Relaxed point defects in AgSiCuBeTe4 (I-4)

Each is one defect in a periodic cell, named by the atoms that it adds and removes. Nearby atoms may have rearranged, and its site needn't be the most stable one. Unless it was free, the lattice is the bulk crystal's, which may come from another functional.

One interstitial H atom (Ag6Be6Cu6HSi6Te24, charge +1), loosely relaxed in r2SCAN:
49
Lattice="3.0367 -9.1102 -5.7609 3.0367 9.1102 -5.7609 9.1102 -3.0367 5.7609" pbc="T T T"
Cu 6.101 -3.037 -8.629
Be 9.234 -0.097 -8.556
Cu 5.817 3.289 -8.339
Te 4.614 -4.695 -7.327
Te 7.594 -1.407 -7.293
Te 4.612 1.323 -7.306
Si 6.187 -6.009 -5.855
Ag 3.099 -3.011 -5.775
Ag 3.095 3.036 -5.771
Ag 9.171 -3.053 -5.738
Si 6.134 -0.005 -5.749
Si 6.069 6.089 -5.735
Te 4.906 -7.753 -4.386
Te 7.481 -4.6 -4.193
Te 13.541 -4.625 -4.193
Te 4.724 -1.457 -4.207
Te 10.796 -1.469 -4.19
Te 7.503 1.481 -4.208
Te 4.716 4.597 -4.193
H 4.164 -6.539 -3.314
Cu 9.143 -6.081 -2.893
Be 12.15 -3.067 -2.903
Be 6.099 -3.016 -2.906
Cu 3.047 0.016 -2.902
Cu 9.132 -0.001 -2.87
Be 6.128 3.041 -2.898
Te 10.608 -10.475 -1.563
Te 10.607 -4.432 -1.559
Te 7.663 -1.667 -1.559
Te 1.593 -1.641 -1.555
Te 4.571 1.643 -1.586
Te 10.628 1.647 -1.559
Te 7.682 -7.733 -1.536
Te 4.574 -4.378 -1.492
Te 7.671 4.409 -1.546
Si 9.138 -9.126 0.012
Ag 6.13 -6.085 0.021
Si 9.142 -3.041 -0.013
Ag 6.122 -0.005 -0.005
Si 9.148 3.017 -0.016
Ag 12.076 6.025 -0.037
Te 10.488 -7.563 1.51
Te 4.48 -1.58 1.544
Te 10.522 -1.551 1.527
Te 7.765 1.561 1.544
Te 7.753 -4.49 1.553
Be 9.138 -0.013 2.849
Be 9.11 -6.046 2.878
Cu 6.104 -3.046 2.899

One interstitial H atom (Ag6Be6Cu6HSi6Te24, charge -1), loosely relaxed in r2SCAN:
49
Lattice="3.0367 -9.1102 -5.7609 3.0367 9.1102 -5.7609 9.1102 -3.0367 5.7609" pbc="T T T"
Cu 6.097 -2.96 -8.583
Te 4.592 -4.699 -7.333
Te 7.641 -1.381 -7.259
Te 4.642 1.389 -7.35
Ag 9.261 -3.166 -5.87
Si 6.082 -6.051 -5.777
Ag 3.079 -2.985 -5.813
Si 6.119 0.025 -5.794
Ag 3.095 3.058 -5.845
Te 10.764 -1.473 -4.268
Te 4.719 -7.532 -4.215
Te 7.446 -4.532 -4.243
Te 4.696 -1.417 -4.243
Te 7.422 1.542 -4.232
Te 4.676 4.642 -4.218
Te 13.577 -4.495 -4.139
Cu 9.091 0.023 -3.008
Be 6.092 -9.113 -2.893
Cu 3.052 -6.039 -2.919
Cu 9.058 -5.992 -2.861
Be 6.059 -2.991 -2.91
Be 12.143 -2.979 -2.906
Cu 3.026 0.081 -2.935
Be 6.12 3.156 -2.841
Cu 9.026 6.002 -2.85
Te 10.676 1.61 -1.753
Te 7.635 -7.719 -1.555
Te 4.518 -4.384 -1.57
Te 10.589 -4.36 -1.571
Te 1.584 -1.629 -1.605
Te 7.638 -1.604 -1.597
Te 4.522 1.703 -1.578
Te 10.562 -10.552 -1.547
Te 7.787 4.232 -1.487
Si 9.127 -9.113 -0.032
Ag 6.088 -6.04 -0.003
Si 3.027 -3.012 -0.014
Si 9.11 -2.982 -0.03
Ag 0.048 0 -0.004
Ag 6.064 0.023 -0.019
Si 9.596 2.611 0.361
H 10.543 1.748 1.162
Te 10.536 -7.609 1.473
Te 7.746 -4.461 1.524
Te 4.428 -1.557 1.536
Te 10.471 -1.475 1.509
Te 7.643 1.57 1.622
Be 9.148 -6.055 2.789
Be 9.007 -0.001 2.896

One interstitial H atom (Ag6Be6Cu6HSi6Te24, atomic moments summing to 0.7 μB), loosely relaxed in r2SCAN:
49
Lattice="3.0367 -9.1102 -5.7609 3.0367 9.1102 -5.7609 9.1102 -3.0367 5.7609" pbc="T T T"
Cu 6.108 -2.985 -8.582
Te 4.643 1.399 -7.361
Te 4.592 -4.703 -7.32
Te 7.624 -1.375 -7.279
Si 6.09 -6.057 -5.769
Ag 9.221 -3.129 -5.845
Ag 3.072 -2.998 -5.804
Si 6.101 0.022 -5.787
Te 10.774 -1.478 -4.262
Te 4.662 4.64 -4.257
Te 4.717 -7.539 -4.219
Te 7.454 -4.542 -4.235
Te 4.694 -1.429 -4.244
Te 7.438 1.528 -4.246
Te 13.603 -4.485 -4.135
Cu 9.078 -0.013 -3
Be 6.099 -9.105 -2.883
Cu 3.055 -6.041 -2.923
Cu 9.07 -5.998 -2.859
Be 6.062 -2.994 -2.905
Be 12.14 -2.985 -2.88
Cu 3.031 0.081 -2.944
Be 6.106 3.136 -2.872
Cu 9.014 6.023 -2.884
Te 10.592 1.662 -1.756
Te 7.643 -7.711 -1.556
Te 4.522 -4.388 -1.578
Te 10.594 -4.37 -1.564
Te 1.588 -1.614 -1.607
Te 7.63 -1.613 -1.585
Te 4.52 1.703 -1.589
Te 7.732 4.305 -1.551
Te 10.553 -10.548 -1.55
Ag 12.164 0.023 -0.124
Si 9.127 -9.103 -0.024
Ag 6.088 -6.035 -0.012
Si 3.036 -3.011 -0.029
Si 9.116 -2.987 -0.03
Ag 0.045 0.013 -0.023
Ag 6.066 0.036 -0.036
Si 9.679 2.561 0.47
H 10.627 1.687 1.232
Te 10.528 -7.608 1.492
Te 7.742 -4.46 1.52
Te 4.428 -1.534 1.518
Te 10.479 -1.476 1.502
Te 7.658 1.569 1.615
Be 9.152 -6.04 2.809
Be 9.021 -0.015 2.913
